Relaxed structures from a DFT study of a free-standing (100) film of 12 cation layers cut from antipolar orthorhombic (Pbca) Hf0.5Zr0.5O2; indexed on a 10.0 × 5.2 × 5.1 Å cell, Hf and Zr in alternate planes, bare

They can include metastable forms, forms that only their symmetry keeps from distorting, and reference structures, such as a clean host or a free molecule. Many lattices were held, and may come from another functional. Learned potentials proposed many of the starting structures, and made any amorphous part.

A film (12 Hf, 48 O and 12 Zr atoms), relaxed in r2SCAN+rVV10:
72
Lattice="5.0634 0 0 0 5.2385 0 0 0 43.2" pbc="T T F"
O 2.057 3.462 6.981
O 4.597 4.472 6.989
Zr 3.724 2.978 7.926
Hf 1.186 4.917 8.018
O 2.491 1.205 8.791
O 5.04 1.415 8.795
O 0.032 3.91 9.401
O 2.552 3.943 9.402
Zr 3.798 0.232 10.239
Hf 1.273 2.393 10.227
O 0.648 0.673 11.188
O 3.161 1.98 11.166
O 0.668 3.278 11.986
O 3.187 4.614 12.013
Zr 3.816 2.805 12.932
Hf 1.287 5.042 12.938
O 5.057 1.24 13.858
O 2.508 1.367 13.856
O 2.528 3.865 14.321
O 0.015 3.981 14.323
Zr 3.771 0.177 15.248
Hf 1.237 2.428 15.239
O 1.862 0.669 16.2
O 4.406 1.987 16.171
O 1.861 3.288 16.984
O 4.404 4.606 17.014
Zr 3.77 2.792 17.937
Hf 1.237 5.049 17.945
O 2.53 1.242 18.867
O 0.016 1.362 18.864
O 5.056 3.861 19.325
O 2.506 3.981 19.328
Hf 1.285 2.43 20.247
Zr 3.815 0.173 20.255
O 0.661 0.669 21.207
O 3.181 1.986 21.179
O 0.661 3.288 21.992
O 3.181 4.605 22.02
Zr 3.815 2.792 22.944
Hf 1.286 5.05 22.953
O 5.057 1.242 23.875
O 2.507 1.363 23.871
O 2.53 3.862 24.332
O 0.016 3.982 24.335
Zr 3.771 0.174 25.263
Hf 1.238 2.431 25.254
O 1.862 0.67 26.215
O 4.406 1.988 26.185
O 1.863 3.29 26.999
O 4.407 4.607 27.029
Zr 3.772 2.797 27.951
Hf 1.238 5.049 27.961
O 2.529 1.248 28.879
O 0.016 1.363 28.876
O 5.059 3.86 29.341
O 2.509 3.988 29.343
Zr 3.817 0.187 30.268
Hf 1.288 2.424 30.261
O 0.669 0.66 31.213
O 3.188 1.996 31.186
O 0.649 3.294 32.012
O 3.162 4.601 32.033
Zr 3.799 2.853 32.96
Hf 1.274 5.014 32.973
O 0.034 1.293 33.799
O 2.553 1.326 33.797
O 2.492 3.827 34.409
O 5.042 4.037 34.404
Hf 1.188 2.3 35.182
Zr 3.726 0.362 35.274
O 2.06 0.846 36.219
O 4.599 1.855 36.211

A film (12 Hf, 48 O and 12 Zr atoms), relaxed in r2SCAN+rVV10:
72
Lattice="5.0634 0 0 0 5.2385 0 0 0 43.3" pbc="T T F"
O 2.046 3.448 7.004
O 4.586 4.457 7.011
Zr 3.712 2.964 7.949
Hf 1.174 4.903 8.041
O 2.478 1.191 8.815
O 5.028 1.401 8.818
O 0.02 3.897 9.424
O 2.54 3.929 9.425
Zr 3.785 0.219 10.263
Hf 1.26 2.38 10.251
O 0.635 0.66 11.213
O 3.148 1.966 11.191
O 0.655 3.266 12.01
O 3.174 4.601 12.037
Zr 3.804 2.794 12.957
Hf 1.275 5.031 12.963
O 5.046 1.229 13.885
O 2.496 1.356 13.883
O 2.517 3.855 14.346
O 0.004 3.969 14.349
Zr 3.761 0.167 15.275
Hf 1.227 2.418 15.266
O 1.853 0.661 16.229
O 4.397 1.976 16.199
O 1.852 3.279 17.012
O 4.396 4.596 17.041
Zr 3.761 2.784 17.965
Hf 1.227 5.04 17.975
O 2.519 1.233 18.898
O 0.006 1.353 18.895
O 5.046 3.852 19.354
O 2.496 3.972 19.357
Zr 3.804 0.164 20.287
Hf 1.274 2.421 20.278
O 0.649 0.66 21.24
O 3.168 1.976 21.212
O 0.648 3.28 22.023
O 3.168 4.595 22.052
Zr 3.804 2.783 22.977
Hf 1.274 5.04 22.986
O 5.045 1.232 23.909
O 2.496 1.352 23.906
O 2.519 3.851 24.365
O 0.005 3.972 24.369
Zr 3.76 0.163 25.298
Hf 1.226 2.419 25.289
O 4.395 1.976 26.223
O 1.851 0.659 26.252
O 1.852 3.278 27.035
O 4.395 4.594 27.064
Zr 3.76 2.785 27.989
Hf 1.225 5.036 27.998
O 2.516 1.234 28.918
O 0.003 1.35 28.915
O 5.044 3.848 29.379
O 2.495 3.973 29.38
Zr 3.801 0.173 30.308
Hf 1.272 2.409 30.301
O 3.169 1.981 31.231
O 0.649 0.648 31.258
O 0.62 3.276 32.048
O 3.133 4.59 32.068
Zr 3.776 2.839 33.005
Hf 1.245 4.995 33.018
O 2.444 1.313 33.835
O 4.989 1.272 33.845
O 0.02 3.901 34.466
O 2.533 3.924 34.456
Hf 1.289 2.29 35.231
Zr 3.822 0.337 35.329
O 0.377 0.871 36.296
O 2.899 1.796 36.28
